Relaxed structures: TiMn2S6

In TiMn2S6, every Ti atom was replaced by Zr, Sn or Hf. Each began in the structure of TiMn2S6, and the atoms and the lattice relaxed within its symmetry.

ZrMn2S6 (P-3m1), spin-polarized, relaxed in rVV10:
{"group": "P-3m1", "cell": {"a": 3.514, "c": 16.584}, "sites": [["Mn", "2c", 0, 0, 0.341], ["S", "2d", "1/3", "2/3", 0.0933], ["S", "2d", "1/3", "2/3", 0.4169], ["S", "2d", "1/3", "2/3", 0.7351], ["Zr", "1a", 0, 0, 0]]}

SnMn2S6 (P-3m1), spin-polarized, relaxed in rVV10:
{"group": "P-3m1", "cell": {"a": 3.531, "c": 16.69}, "sites": [["Mn", "2c", 0, 0, 0.3428], ["S", "2d", "1/3", "2/3", 0.0935], ["S", "2d", "1/3", "2/3", 0.418], ["S", "2d", "1/3", "2/3", 0.7325], ["Sn", "1a", 0, 0, 0]]}

HfMn2S6 (P-3m1), spin-polarized, relaxed in rVV10:
{"group": "P-3m1", "cell": {"a": 3.501, "c": 16.656}, "sites": [["Hf", "1a", 0, 0, 0], ["Mn", "2c", 0, 0, 0.341], ["S", "2d", "1/3", "2/3", 0.0918], ["S", "2d", "1/3", "2/3", 0.417], ["S", "2d", "1/3", "2/3", 0.7351]]}

SnMn2S6 (P-3m1), held on the lattice of TiMn2S6, spin-polarized, relaxed in r2SCAN+rVV10:
{"group": "P-3m1", "cell": {"a": 3.378, "c": 16.917}, "sites": [["Mn", "2c", 0, 0, 0.3406], ["S", "2d", "1/3", "2/3", 0.0921], ["S", "2d", "1/3", "2/3", 0.4169], ["S", "2d", "1/3", "2/3", 0.7359], ["Sn", "1a", 0, 0, 0]]}

SnMn2S6 (P-3m1), held on the lattice of TiMn2S6, spin-polarized, relaxed in rVV10:
{"group": "P-3m1", "cell": {"a": 3.406, "c": 16.632}, "sites": [["Mn", "2c", 0, 0, 0.343], ["S", "2d", "1/3", "2/3", 0.0959], ["S", "2d", "1/3", "2/3", 0.4208], ["S", "2d", "1/3", "2/3", 0.7353], ["Sn", "1a", 0, 0, 0]]}
